Ca4SSe2Te (P-4m2)

Ca4SSe2Te was modelled from Mg4SSe2Te (P-4m2; itself a constructed crystal) by replacing Mg by Ca.

How was it computed?
The geometry is from r2SCAN (VASP, 450 eV cutoff) under symmetry constraints. Single-point runs followed with the hybrid HSE06 (VASP). Values from PBEsol (VASP) follow a separate relaxation.

Computing times, on virtual CPUs of a shared Intel Xeon server
Method | k-points | One run
r2SCAN (VASP) | 5×5×2 | 2.2 min on 1 CPU
PBEsol (VASP) | 5×5×2 | 59 s on 1 CPU
PBE0 (VASP) | 3×3×1 | 1.8 min on 1 CPU
HSE06 (VASP) | 3×3×1 | 2 min on 1 CPU
HSE06+BSE (VASP) | 6×6×2 | 13 min on 16 CPUs
One run is the wall time to compute the 8-atom cell from scratch, at fixed geometry with those k-points, plus any analysis of its bands, orbitals and charges, which differs between methods. The time of a method with +BSE in its name includes its semilocal bands and screening, but not the run whose gap it borrows.

The cell's proportions changed by 46% as it relaxed. A machine-learned potential finds that this structure, once disturbed, distorts and gains at least 221 meV per atom. Spin-orbit coupling is left out of the properties listed below, though the crystal holds Te. The formation energy's elemental references include the S8 molecule.

What does the calculation predict?
Method | Band gap (eV) | Formation energy (eV/atom) | Volume per atom (Å³) | Mean static permittivity
r2SCAN | 3.29 | −1.963 | 33.26 | n/a
HSE06 | 3.65 | n/a | n/a | n/a
PBEsol | 2.63 | −1.692 | 31.79 | 9.7

In r2SCAN the gap is indirect; the valence edge is mainly Se p and Te p. mBEEF in the program VASP has no result, as its relaxation didn't settle in 14 steps. Excitons were added by the Bethe-Salpeter equation (HSE06+BSE, in VASP), on r2SCAN bands moved rigidly to the gap of HSE06. The equation's k-mesh and limited bands can put its refractive index 5% off, or 10% near the absorption edge. HSE06's gap is often 1 to 3 eV too narrow in a wide-gap crystal, and about 1 eV in a thin film, which puts the excitons too low by as much, and an index up to 15% too high. In HSE06+BSE, the mean refractive index at 589 nm is 2.47.

What is known of its stability?
At 0 K, PBEsol finds it unstable against strain.

Where are the atoms?
The crystal is tetragonal (P-4m2). Its primitive cell in JSON:
{"lattice_angstrom": [[5.1487, 0.0, 0.0], [0.0, 5.1487, 0.0], [0.0, 0.0, 10.0385]], "species": ["Ca", "Ca", "Ca", "Ca", "S", "Se", "Se", "Te"], "fractional": [[0.0, 0.5, 0.1646], [0.5, 0.0, 0.8354], [0.0, 0.5, 0.5868], [0.5, 0.0, 0.4132], [0.0, 0.0, 0.5], [0.5, 0.5, 0.2912], [0.5, 0.5, 0.7088], [0.0, 0.0, 0.0]]}